Relaxed structures from a DFT study of these cases:
- a 2-atom Mo cluster on α-cristobalite SiO2(101) with 4.9 NH2 per nm²
- a single Mo adatom on α-cristobalite SiO2(101) with 4.9 NH2 per nm²
- a 3-atom Mo cluster on α-cristobalite SiO2(101) with 4.9 NH2 per nm²
- a 4-atom Mo cluster on α-cristobalite SiO2(101) with 4.9 NH2 per nm²
- a 5-atom Mo cluster on α-cristobalite SiO2(101) with 4.9 NH2 per nm²
- a 6-atom Mo cluster on α-cristobalite SiO2(101) with 4.9 NH2 per nm²

They can include metastable forms and reference structures, such as a clean host or a free molecule. Learned potentials proposed many of the starting structures, and made any amorphous part.

A slab (H24Mo4N8O56Si32), relaxed in r2SCAN+rVV10 with the first 40 atoms held:
124
Lattice="12.8567 0 0 -2.0524 12.6918 0 0 0 27.6" pbc="T T F"
H 7.08 2.814 2
H 3.353 5.987 2
H -0.375 9.16 2
H 8.755 12.333 2
H 1.73 0.184 2.474
H 10.859 3.357 2.474
H 7.132 6.53 2.474
H 3.405 9.703 2.474
O 5.86 1.102 3.332
O 2.133 4.275 3.332
O 11.262 7.448 3.332
O 7.535 10.621 3.332
Si 6.589 2.542 3.355
Si 2.862 5.715 3.355
Si -0.866 8.888 3.355
Si 8.264 12.061 3.355
Si 2.254 0.294 3.843
O 9.267 0.518 3.774
Si 11.383 3.467 3.843
O 5.539 3.691 3.774
Si 7.656 6.64 3.843
O 1.812 6.864 3.774
Si 3.929 9.813 3.843
O 10.941 10.037 3.774
O 0 2.816 3.898
O 9.129 5.989 3.898
O 5.402 9.162 3.898
O 1.675 12.335 3.898
Si 5.232 0.017 4.345
O 2.383 1.84 4.29
Si 1.505 3.19 4.345
O 11.512 5.013 4.29
Si 10.634 6.363 4.345
O 7.785 8.186 4.29
Si 6.907 9.536 4.345
O 4.058 11.359 4.29
O 7.806 2.578 4.414
O 4.078 5.75 4.414
O 0.351 8.923 4.414
O 9.48 12.096 4.414
Si 9.1 1.721 4.843
Si 5.382 4.894 4.847
Si 1.651 8.067 4.85
Si 10.775 11.233 4.844
O 10.41 2.668 4.868
O 6.681 5.851 4.863
O 2.953 9.022 4.863
O -0.78 12.195 4.867
O 5.272 0.65 5.831
O 10.685 7.038 5.803
O 6.976 10.191 5.814
O 1.443 3.765 5.863
O 8.864 1.155 6.336
O 5.229 4.319 6.347
O 10.581 10.601 6.318
O 1.487 7.491 6.351
Si 4.747 0.383 7.33
O 9.52 5.286 7.332
Si 10.175 6.761 7.299
O 5.684 8.496 7.316
Si 6.437 9.923 7.305
O 1.891 11.677 7.346
Si 1.043 3.586 7.421
O 11.025 0.625 7.722
O 0.328 2.155 7.66
O 9.083 7.873 7.71
O 5.396 11.088 7.696
Si 9.541 1.27 7.794
O 3.733 1.562 7.767
Si 5.9 4.501 7.812
Si 2.147 7.672 7.821
O -0.141 10.097 7.837
Si -1.623 10.726 7.789
O 7.384 3.873 7.867
O 0.012 4.744 7.885
O 3.608 6.999 7.887
O 2.289 9.227 8.245
O -1.489 12.289 8.195
O 9.705 2.801 8.297
O 2.393 3.732 8.292
O 5.994 6.047 8.263
O 11.437 6.888 8.299
O 5.975 0.407 8.378
Si 12.481 0.897 8.37
Si 8.896 4.206 8.364
Si 5.113 7.402 8.36
O 7.663 9.955 8.357
Si 1.34 10.535 8.352
Si 3.617 2.809 8.788
Si -0.159 6.031 8.844
Si 8.929 9.053 8.821
O 10.274 9.966 8.848
Si 5.223 12.24 8.826
O 8.617 0.466 8.852
O 4.963 3.695 8.852
O 1.168 6.94 8.881
N 9.094 4.849 9.93
N 5.274 8.039 9.93
N 1.414 11.103 9.962
N 12.327 1.074 10.091
H 8.801 5.807 10.098
H 5.048 9.019 10.075
H 0.734 11.791 10.271
H 11.644 1.756 10.426
N 3.307 2.174 10.366
N 8.679 8.381 10.362
N 4.968 11.574 10.367
N -0.531 5.644 10.505
H 12.168 0.194 10.581
H 3.758 1.282 10.55
H 11.342 5.341 10.555
H 7.709 8.234 10.619
H 8.871 4.273 10.73
H 4.935 7.49 10.708
H 1.494 10.397 10.682
H 4.018 11.566 10.712
H 3.566 2.795 11.135
H -0.449 6.487 11.078
H 9.211 8.734 11.143
H 5.626 11.755 11.109
Mo 1.127 2.088 11.231
Mo 0.4 4.071 11.842
Mo 1.302 1.854 13.477
Mo 1.819 3.945 13.596

A slab (H24Mo4N8O56Si32), relaxed in r2SCAN+rVV10 with the first 40 atoms held:
124
Lattice="12.8567 0 0 -2.0524 12.6918 0 0 0 27.6" pbc="T T F"
H 7.08 2.814 2
H 3.353 5.987 2
H -0.375 9.16 2
H 8.755 12.333 2
H 1.73 0.184 2.474
H 10.859 3.357 2.474
H 7.132 6.53 2.474
H 3.405 9.703 2.474
O 5.86 1.102 3.332
O 2.133 4.275 3.332
O 11.262 7.448 3.332
O 7.535 10.621 3.332
Si 6.589 2.542 3.355
Si 2.862 5.715 3.355
Si -0.866 8.888 3.355
Si 8.264 12.061 3.355
Si 2.254 0.294 3.843
O 9.267 0.518 3.774
Si 11.383 3.467 3.843
O 5.539 3.691 3.774
Si 7.656 6.64 3.843
O 1.812 6.864 3.774
Si 3.929 9.813 3.843
O 10.941 10.037 3.774
O 0 2.816 3.898
O 9.129 5.989 3.898
O 5.402 9.162 3.898
O 1.675 12.335 3.898
Si 5.232 0.017 4.345
O 2.383 1.84 4.29
Si 1.505 3.19 4.345
O 11.512 5.013 4.29
Si 10.634 6.363 4.345
O 7.785 8.186 4.29
Si 6.907 9.536 4.345
O 4.058 11.359 4.29
O 7.806 2.578 4.414
O 4.078 5.75 4.414
O 0.351 8.923 4.414
O 9.48 12.096 4.414
Si 9.102 1.721 4.849
Si 1.653 8.063 4.844
Si 10.778 11.241 4.845
O 10.408 2.673 4.865
Si 5.376 4.893 4.852
O 6.683 5.845 4.864
O 2.952 9.022 4.864
O -0.773 12.191 4.865
O 5.277 0.63 5.838
O 1.514 3.815 5.835
O 10.652 6.994 5.833
O 6.962 10.181 5.823
O 8.886 1.154 6.343
O 1.484 7.435 6.323
O 10.566 10.658 6.334
O 5.162 4.342 6.352
O 5.625 8.44 7.242
Si 4.678 0.391 7.318
O 0.18 2.111 7.326
Si 0.966 3.524 7.322
O 9.345 5.269 7.317
Si 10.073 6.707 7.308
Si 6.35 9.888 7.282
O 1.803 11.687 7.318
O 3.682 1.601 7.678
O -0.089 4.683 7.747
O 9.03 7.858 7.738
O 5.287 11.035 7.669
Si 9.468 1.277 7.845
Si 5.768 4.468 7.849
Si 2.079 7.667 7.81
Si -1.729 10.803 7.839
O 10.944 0.625 7.911
O 7.24 3.808 7.891
O 3.549 7.042 7.98
O -0.264 10.137 7.961
O 2.17 9.244 8.113
O 9.6 2.818 8.335
O 5.922 6.02 8.308
Si 1.252 10.555 8.328
O -1.591 12.344 8.309
O 5.859 0.327 8.423
Si 12.452 1.019 8.369
O 2.171 3.567 8.384
Si 8.741 4.192 8.371
O 11.285 6.763 8.381
Si 5.075 7.394 8.36
O 7.528 9.91 8.395
O 8.475 0.48 8.836
Si 3.489 2.729 8.84
Si -0.27 5.906 8.779
O 1.056 6.856 8.789
Si 8.831 9.052 8.817
O 10.125 10.023 8.829
Si 5.141 12.177 8.825
O 4.8 3.68 8.863
N -0.249 1.647 9.948
N 8.876 4.865 9.936
N 5.365 8.131 9.923
H 5.446 9.151 9.871
N 1.341 11.088 9.983
H 12.151 2.529 10.14
H 8.404 5.752 10.076
H 1.904 11.924 10.146
H 6.272 7.797 10.265
N 5.074 11.431 10.345
N 3.298 2.001 10.363
N -0.431 5.503 10.443
N 8.54 8.369 10.362
H 0.42 11.287 10.369
H 2.333 1.861 10.643
H 4.265 10.878 10.647
H 12.458 1.018 10.724
H 8.647 4.258 10.713
H 0.151 4.764 10.834
H 11.477 5.44 10.798
H 9.332 7.885 10.769
H 3.798 2.436 11.127
H 8.192 9.017 11.058
H 5.465 11.913 11.141
Mo 1.416 6.998 11.173
Mo 2.012 9.202 11.378
Mo 3.887 7.92 11.664
Mo 3.166 5.817 11.889

A slab (H24Mo4N8O56Si32), relaxed in r2SCAN+rVV10 with the first 40 atoms held:
124
Lattice="12.8567 0 0 -2.0524 12.6918 0 0 0 27.6" pbc="T T F"
H 7.08 2.814 2
H 3.353 5.987 2
H -0.375 9.16 2
H 8.755 12.333 2
H 1.73 0.184 2.474
H 10.859 3.357 2.474
H 7.132 6.53 2.474
H 3.405 9.703 2.474
O 5.86 1.102 3.332
O 2.133 4.275 3.332
O 11.262 7.448 3.332
O 7.535 10.621 3.332
Si 6.589 2.542 3.355
Si 2.862 5.715 3.355
Si -0.866 8.888 3.355
Si 8.264 12.061 3.355
Si 2.254 0.294 3.843
O 9.267 0.518 3.774
Si 11.383 3.467 3.843
O 5.539 3.691 3.774
Si 7.656 6.64 3.843
O 1.812 6.864 3.774
Si 3.929 9.813 3.843
O 10.941 10.037 3.774
O 0 2.816 3.898
O 9.129 5.989 3.898
O 5.402 9.162 3.898
O 1.675 12.335 3.898
Si 5.232 0.017 4.345
O 2.383 1.84 4.29
Si 1.505 3.19 4.345
O 11.512 5.013 4.29
Si 10.634 6.363 4.345
O 7.785 8.186 4.29
Si 6.907 9.536 4.345
O 4.058 11.359 4.29
O 7.806 2.578 4.414
O 4.078 5.75 4.414
O 0.351 8.923 4.414
O 9.48 12.096 4.414
Si 9.1 1.72 4.842
Si 5.382 4.894 4.848
Si 10.775 11.234 4.846
O 10.41 2.668 4.868
O 6.681 5.852 4.863
Si 1.651 8.067 4.851
O 2.953 9.022 4.863
O -0.779 12.195 4.867
O 5.273 0.645 5.833
O 10.682 7.033 5.805
O 6.973 10.187 5.816
O 1.458 3.781 5.856
O 8.853 1.149 6.33
O 5.231 4.317 6.349
O 10.577 10.616 6.324
O 1.483 7.492 6.354
Si 4.748 0.367 7.33
O 9.506 5.277 7.325
Si 10.165 6.749 7.299
O 5.674 8.486 7.307
Si 6.43 9.912 7.304
O 1.899 11.657 7.34
Si 1.039 3.572 7.404
O 0.319 2.138 7.591
O 11.018 0.607 7.699
O 9.074 7.862 7.71
O 5.388 11.074 7.7
Si 9.538 1.258 7.785
O 3.727 1.541 7.768
Si 5.896 4.494 7.817
Si 2.133 7.663 7.829
O -0.154 10.108 7.842
Si -1.639 10.733 7.801
O 7.378 3.866 7.882
O 0.003 4.722 7.877
O 3.596 6.996 7.897
O -1.512 12.29 8.236
O 9.705 2.788 8.283
O 2.375 3.696 8.302
O 5.981 6.04 8.271
O 11.428 6.873 8.299
O 2.266 9.215 8.268
O 5.972 0.396 8.383
Si 12.467 0.913 8.356
Si 8.897 4.194 8.366
Si 5.105 7.398 8.359
O 7.652 9.94 8.36
Si 1.329 10.533 8.357
O 8.617 0.454 8.845
Si 3.615 2.788 8.787
Si -0.175 6.006 8.84
Si 8.921 9.039 8.823
O 10.263 9.953 8.848
Si 5.223 12.229 8.828
O 4.952 3.685 8.851
O 1.155 6.915 8.882
N 9.123 4.819 9.93
N 5.275 8.046 9.925
N 12.322 1.214 10.047
N 1.397 11.116 9.962
H 8.848 5.775 10.134
H 5.052 9.025 10.071
H 11.695 1.963 10.341
H 0.689 11.774 10.272
N 3.347 2.138 10.377
N 8.678 8.367 10.365
N 4.971 11.569 10.373
H 3.75 1.213 10.523
H 11.377 5.154 10.533
N -0.546 5.583 10.491
H 12.106 0.391 10.603
H 7.71 8.209 10.62
H 9.004 4.23 10.741
H 4.962 7.497 10.713
H 1.511 10.417 10.685
H 4.027 11.588 10.732
H 3.678 2.735 11.137
H -0.624 6.434 11.055
H 9.203 8.729 11.146
H 5.644 11.738 11.103
Mo 1.247 2.158 11.232
Mo 0.509 4.144 11.877
Mo 1.082 1.7 13.428
Mo 12.23 3.033 13.452

A slab (H24Mo4N8O56Si32), relaxed in r2SCAN+rVV10 with the first 40 atoms held:
124
Lattice="12.8567 0 0 -2.0524 12.6918 0 0 0 27.6" pbc="T T F"
H 7.08 2.814 2
H 3.353 5.987 2
H -0.375 9.16 2
H 8.755 12.333 2
H 1.73 0.184 2.474
H 10.859 3.357 2.474
H 7.132 6.53 2.474
H 3.405 9.703 2.474
O 5.86 1.102 3.332
O 2.133 4.275 3.332
O 11.262 7.448 3.332
O 7.535 10.621 3.332
Si 6.589 2.542 3.355
Si 2.862 5.715 3.355
Si -0.866 8.888 3.355
Si 8.264 12.061 3.355
Si 2.254 0.294 3.843
O 9.267 0.518 3.774
Si 11.383 3.467 3.843
O 5.539 3.691 3.774
Si 7.656 6.64 3.843
O 1.812 6.864 3.774
Si 3.929 9.813 3.843
O 10.941 10.037 3.774
O 0 2.816 3.898
O 9.129 5.989 3.898
O 5.402 9.162 3.898
O 1.675 12.335 3.898
Si 5.232 0.017 4.345
O 2.383 1.84 4.29
Si 1.505 3.19 4.345
O 11.512 5.013 4.29
Si 10.634 6.363 4.345
O 7.785 8.186 4.29
Si 6.907 9.536 4.345
O 4.058 11.359 4.29
O 7.806 2.578 4.414
O 4.078 5.75 4.414
O 0.351 8.923 4.414
O 9.48 12.096 4.414
Si 5.371 4.894 4.84
Si 1.654 8.068 4.845
Si 9.102 1.717 4.851
O 10.406 2.675 4.868
O 6.683 5.839 4.869
O 2.955 9.024 4.864
Si 10.779 11.238 4.853
O -0.775 12.194 4.865
O 5.298 0.669 5.816
O 1.536 3.81 5.838
O 6.968 10.204 5.808
O 10.626 6.939 5.858
O 8.902 1.125 6.341
O 5.099 4.325 6.325
O 1.491 7.494 6.344
O 10.605 10.657 6.353
Si 4.744 0.405 7.303
Si 1.023 3.551 7.345
O 5.741 8.454 7.288
Si 6.428 9.914 7.295
O 1.907 11.686 7.3
O 0.237 2.143 7.39
Si 10.184 6.718 7.396
O 9.47 5.284 7.58
O 3.721 1.585 7.695
O 7.274 3.804 7.669
O 5.352 11.042 7.7
Si 9.527 1.243 7.827
Si 5.795 4.449 7.771
O 0.007 4.733 7.776
Si 2.165 7.691 7.804
O 9.137 7.878 7.811
Si -1.616 10.814 7.836
O 11.015 0.624 7.864
O 3.635 7.042 7.866
O -0.145 10.158 7.908
O 2.261 9.24 8.243
O 9.635 2.793 8.296
O 5.966 5.979 8.268
O 11.491 6.846 8.341
Si 5.151 7.38 8.35
O 7.671 9.988 8.327
O -1.493 12.365 8.279
O 5.962 0.411 8.363
Si 12.505 1.008 8.384
O 2.259 3.601 8.385
Si 8.699 4.111 8.371
Si 1.363 10.584 8.351
Si 3.553 2.731 8.83
Si -0.094 5.975 8.806
Si 8.941 9.123 8.825
Si 5.185 12.209 8.822
O 8.575 0.435 8.854
O 4.898 3.647 8.855
O 1.221 6.904 8.852
O 10.267 10.042 8.879
N 5.368 8.013 9.907
N 1.537 11.226 9.919
N 12.587 1.55 10.004
N 8.343 4.5 10.022
H 5.046 8.947 10.136
H 1.316 12.206 10.066
H 11.887 2.209 10.329
H 7.383 4.306 10.293
N 3.294 2.065 10.371
N 8.58 8.567 10.434
N 4.93 11.53 10.359
N -0.174 5.402 10.453
H -0.445 4.424 10.563
H 7.582 8.656 10.642
H 3.96 11.405 10.625
H 12.686 0.829 10.705
H 2.347 2.078 10.725
H 8.946 4.024 10.704
H 5.382 7.411 10.719
H 1.223 10.677 10.707
H 0.72 5.521 10.928
H 3.966 2.215 11.106
H 5.484 11.85 11.137
Mo 8.958 6.45 11.158
H 9.108 9.023 11.175
Mo 11.023 6.034 11.851
Mo 8.504 6.109 13.343
Mo 10.1 4.648 13.353

A slab (H24Mo4N8O56Si32), relaxed in PBEsol with the first 40 atoms held:
124
Lattice="12.8567 0 0 -2.0524 12.6918 0 0 0 27.6" pbc="T T F"
H 7.08 2.814 2
H 3.353 5.987 2
H -0.375 9.16 2
H 8.755 12.333 2
H 1.73 0.184 2.474
H 10.859 3.357 2.474
H 7.132 6.53 2.474
H 3.405 9.703 2.474
O 5.86 1.102 3.332
O 2.133 4.275 3.332
O 11.262 7.448 3.332
O 7.535 10.621 3.332
Si 6.589 2.542 3.355
Si 2.862 5.715 3.355
Si -0.866 8.888 3.355
Si 8.264 12.061 3.355
Si 2.254 0.294 3.843
O 9.267 0.518 3.774
Si 11.383 3.467 3.843
O 5.539 3.691 3.774
Si 7.656 6.64 3.843
O 1.812 6.864 3.774
Si 3.929 9.813 3.843
O 10.941 10.037 3.774
O 0 2.816 3.898
O 9.129 5.989 3.898
O 5.402 9.162 3.898
O 1.675 12.335 3.898
Si 5.232 0.017 4.345
O 2.383 1.84 4.29
Si 1.505 3.19 4.345
O 11.512 5.013 4.29
Si 10.634 6.363 4.345
O 7.785 8.186 4.29
Si 6.907 9.536 4.345
O 4.058 11.359 4.29
O 7.806 2.578 4.414
O 4.078 5.75 4.414
O 0.351 8.923 4.414
O 9.48 12.096 4.414
Si 9.106 1.719 4.864
O 10.415 2.675 4.882
Si 5.378 4.893 4.867
O 6.69 5.844 4.88
Si 1.656 8.062 4.855
O 2.957 9.024 4.881
Si 10.781 11.239 4.858
O -0.768 12.193 4.882
O 1.501 3.807 5.848
O 6.967 10.177 5.833
O 5.27 0.618 5.854
O 10.653 6.976 5.851
O 1.485 7.434 6.341
O 8.894 1.158 6.37
O 5.154 4.362 6.382
O 10.569 10.661 6.359
Si 4.662 0.396 7.341
Si 0.959 3.531 7.347
Si 10.066 6.697 7.331
O 5.621 8.431 7.261
Si 6.345 9.884 7.295
O 0.168 2.115 7.381
O 9.335 5.255 7.364
O 1.75 11.709 7.358
O 3.682 1.631 7.692
O 9.012 7.857 7.738
O 5.271 11.038 7.663
O -0.101 4.699 7.772
Si 2.084 7.685 7.833
Si 9.457 1.273 7.891
O 7.222 3.8 7.93
Si 5.755 4.486 7.89
Si -1.739 10.802 7.879
O 10.936 0.618 7.986
O 3.548 7.038 8.019
O -0.277 10.117 8.024
O 2.192 9.27 8.118
Si 12.449 1.023 8.439
O 9.589 2.812 8.405
O 2.167 3.6 8.411
Si 8.721 4.188 8.432
O 5.93 6.035 8.378
O 11.267 6.774 8.426
Si 5.072 7.413 8.416
O 7.519 9.925 8.422
Si 1.242 10.558 8.379
O -1.59 12.342 8.366
O 5.837 0.319 8.461
Si -0.274 5.92 8.817
O 1.049 6.888 8.824
Si 8.814 9.04 8.836
Si 5.121 12.155 8.849
O 8.456 0.468 8.88
Si 3.478 2.741 8.877
O 4.786 3.706 8.923
O 10.108 10.02 8.874
H 5.385 9.227 9.902
N -0.216 1.64 10.025
N 8.838 4.853 10.009
N 5.359 8.188 9.968
N 1.352 11.07 10.05
H 12.219 2.549 10.217
H 8.289 5.708 10.152
H 1.908 11.926 10.204
H 6.309 7.908 10.286
N 3.254 1.993 10.392
N 8.502 8.32 10.37
H 0.418 11.262 10.435
N 5.047 11.373 10.36
N -0.404 5.541 10.497
H 2.264 1.828 10.609
H 9.257 7.718 10.709
H 4.205 10.846 10.676
H 12.443 1.008 10.8
H 8.624 4.21 10.773
H 0.227 4.831 10.905
H 11.503 5.464 10.874
H 8.274 8.977 11.12
H 3.685 2.478 11.183
Mo 1.408 7.04 11.166
H 5.467 11.84 11.163
Mo 2.009 9.225 11.415
Mo 3.876 7.945 11.664
Mo 3.132 5.864 11.902

A slab (H24Mo4N8O56Si32), relaxed in rev-vdW-DF2 with the first 40 atoms held:
124
Lattice="12.8567 0 0 -2.0524 12.6918 0 0 0 27.6" pbc="T T F"
H 7.08 2.814 2
H 3.353 5.987 2
H -0.375 9.16 2
H 8.755 12.333 2
H 1.73 0.184 2.474
H 10.859 3.357 2.474
H 7.132 6.53 2.474
H 3.405 9.703 2.474
O 5.86 1.102 3.332
O 2.133 4.275 3.332
O 11.262 7.448 3.332
O 7.535 10.621 3.332
Si 6.589 2.542 3.355
Si 2.862 5.715 3.355
Si -0.866 8.888 3.355
Si 8.264 12.061 3.355
Si 2.254 0.294 3.843
O 9.267 0.518 3.774
Si 11.383 3.467 3.843
O 5.539 3.691 3.774
Si 7.656 6.64 3.843
O 1.812 6.864 3.774
Si 3.929 9.813 3.843
O 10.941 10.037 3.774
O 0 2.816 3.898
O 9.129 5.989 3.898
O 5.402 9.162 3.898
O 1.675 12.335 3.898
Si 5.232 0.017 4.345
O 2.383 1.84 4.29
Si 1.505 3.19 4.345
O 11.512 5.013 4.29
Si 10.634 6.363 4.345
O 7.785 8.186 4.29
Si 6.907 9.536 4.345
O 4.058 11.359 4.29
O 7.806 2.578 4.414
O 4.078 5.75 4.414
O 0.351 8.923 4.414
O 9.48 12.096 4.414
Si 9.103 1.716 4.868
O 10.416 2.674 4.892
Si 5.377 4.889 4.872
O 6.691 5.846 4.891
Si 1.654 8.059 4.863
O 2.96 9.023 4.891
Si 10.779 11.237 4.863
O -0.766 12.193 4.893
O 1.515 3.82 5.847
O 10.649 6.999 5.846
O 6.961 10.183 5.837
O 5.272 0.634 5.852
O 1.474 7.421 6.348
O 8.877 1.138 6.368
O 5.154 4.33 6.38
O 10.556 10.639 6.356
Si 4.666 0.394 7.34
Si 0.958 3.527 7.341
O 9.339 5.257 7.342
Si 10.06 6.71 7.326
O 5.616 8.429 7.269
Si 6.34 9.889 7.303
O 1.798 11.674 7.347
O 0.183 2.097 7.353
O 3.649 1.603 7.698
O 5.26 11.038 7.686
O -0.123 4.683 7.757
Si 2.086 7.645 7.842
O 8.996 7.859 7.755
O 10.953 0.578 7.934
Si 9.477 1.254 7.876
O 7.246 3.762 7.922
Si 5.773 4.449 7.884
Si -1.718 10.778 7.867
O 3.553 6.986 8.011
O -0.254 10.082 7.98
O 2.214 9.229 8.156
O -1.551 12.325 8.342
Si 12.463 0.995 8.406
O 9.636 2.803 8.373
O 2.159 3.598 8.423
Si 8.75 4.172 8.412
O 5.955 6.006 8.355
O 11.269 6.785 8.418
Si 5.08 7.376 8.4
O 7.513 9.927 8.437
Si 1.261 10.53 8.369
O 5.846 0.35 8.463
Si -0.289 5.902 8.813
O 1.055 6.847 8.841
O 8.478 0.47 8.888
Si 3.47 2.727 8.882
O 4.797 3.674 8.918
Si 8.817 9.05 8.857
O 10.13 10.012 8.878
Si 5.125 12.175 8.864
H 5.42 9.147 9.926
N -0.246 1.614 10.001
N 8.884 4.842 9.99
N 5.345 8.116 9.979
N 1.327 11.054 10.04
H 8.401 5.733 10.138
H 12.141 2.497 10.2
H 1.879 11.907 10.214
H 6.262 7.786 10.329
N 3.262 1.987 10.407
N 8.523 8.358 10.411
H 0.387 11.242 10.414
N 5.047 11.41 10.387
N -0.453 5.488 10.485
H 2.285 1.828 10.667
H 4.215 10.872 10.689
H 12.451 0.966 10.772
H 8.653 4.219 10.766
H 11.443 5.421 10.831
H 9.332 7.888 10.827
H 0.128 4.733 10.876
H 8.165 9.017 11.107
H 3.744 2.437 11.188
Mo 1.378 6.985 11.238
H 5.439 11.896 11.191
Mo 1.97 9.186 11.474
Mo 3.855 7.91 11.725
Mo 3.115 5.819 12.007

A slab (H24Mo4N8O56Si32), relaxed in PBEsol with the first 40 atoms held:
124
Lattice="12.8567 0 0 -2.0524 12.6918 0 0 0 27.6" pbc="T T F"
H 7.08 2.814 2
H 3.353 5.987 2
H -0.375 9.16 2
H 8.755 12.333 2
H 1.73 0.184 2.474
H 10.859 3.357 2.474
H 7.132 6.53 2.474
H 3.405 9.703 2.474
O 5.86 1.102 3.332
O 2.133 4.275 3.332
O 11.262 7.448 3.332
O 7.535 10.621 3.332
Si 6.589 2.542 3.355
Si 2.862 5.715 3.355
Si -0.866 8.888 3.355
Si 8.264 12.061 3.355
Si 2.254 0.294 3.843
O 9.267 0.518 3.774
Si 11.383 3.467 3.843
O 5.539 3.691 3.774
Si 7.656 6.64 3.843
O 1.812 6.864 3.774
Si 3.929 9.813 3.843
O 10.941 10.037 3.774
O 0 2.816 3.898
O 9.129 5.989 3.898
O 5.402 9.162 3.898
O 1.675 12.335 3.898
Si 5.232 0.017 4.345
O 2.383 1.84 4.29
Si 1.505 3.19 4.345
O 11.512 5.013 4.29
Si 10.634 6.363 4.345
O 7.785 8.186 4.29
Si 6.907 9.536 4.345
O 4.058 11.359 4.29
O 7.806 2.578 4.414
O 4.078 5.75 4.414
O 0.351 8.923 4.414
O 9.48 12.096 4.414
Si 9.103 1.719 4.857
O 10.417 2.668 4.885
Si 5.386 4.894 4.862
O 6.688 5.854 4.88
Si 1.654 8.066 4.865
O 2.959 9.024 4.88
Si 10.778 11.233 4.861
O -0.772 12.196 4.884
O 5.256 0.636 5.848
O 10.692 7.027 5.815
O 6.978 10.187 5.823
O 1.452 3.771 5.868
O 8.846 1.166 6.36
O 5.239 4.332 6.378
O 1.488 7.501 6.381
O 10.576 10.624 6.353
O 9.49 5.279 7.349
Si 10.153 6.756 7.312
O 5.639 8.504 7.323
Si 6.413 9.926 7.313
Si 4.726 0.384 7.357
Si 1.021 3.58 7.423
O 1.855 11.68 7.398
O 0.303 2.143 7.634
O 9.052 7.882 7.685
O 5.371 11.107 7.677
O 10.997 0.612 7.757
Si 9.516 1.275 7.833
O 3.714 1.576 7.79
Si 5.885 4.527 7.864
O -0.027 4.74 7.869
Si 2.114 7.679 7.875
O -0.179 10.106 7.919
Si -1.665 10.74 7.851
O 7.365 3.885 7.967
O 3.58 7.006 7.978
O 2.356 3.737 8.329
O 5.979 6.075 8.324
O 11.403 6.894 8.337
O 2.253 9.233 8.325
O -1.534 12.297 8.302
O 5.952 0.417 8.418
Si 12.445 0.928 8.425
O 9.695 2.804 8.351
Si 8.894 4.221 8.432
Si 5.094 7.435 8.418
O 7.626 9.957 8.387
Si 1.306 10.551 8.431
Si 3.593 2.819 8.824
Si 8.888 9.027 8.838
Si 5.201 12.227 8.847
O 8.589 0.469 8.899
O 4.93 3.725 8.904
Si -0.2 6.005 8.867
O 1.13 6.925 8.928
O 10.23 9.952 8.898
N 9.168 4.876 9.986
N 5.305 8.106 9.977
N 1.408 11.123 10.046
N 12.313 1.23 10.123
H 5.103 9.108 10.103
H 8.888 5.849 10.169
H 11.704 2.004 10.44
N 3.318 2.179 10.427
N 8.601 8.288 10.352
N 4.931 11.499 10.37
H 0.719 11.816 10.364
H 11.305 5.143 10.52
N -0.592 5.553 10.515
H 7.597 8.164 10.544
H 3.747 1.26 10.601
H 12.094 0.4 10.686
H 3.955 11.501 10.679
H 9.024 4.293 10.812
H 4.958 7.575 10.776
H 1.47 10.395 10.76
H -0.67 6.407 11.094
H 5.557 11.733 11.138
Mo 1.242 2.162 11.239
H 3.616 2.812 11.191
H 9.079 8.662 11.17
Mo 0.47 4.144 11.87
Mo 1.092 1.731 13.44
Mo 12.205 3.021 13.444
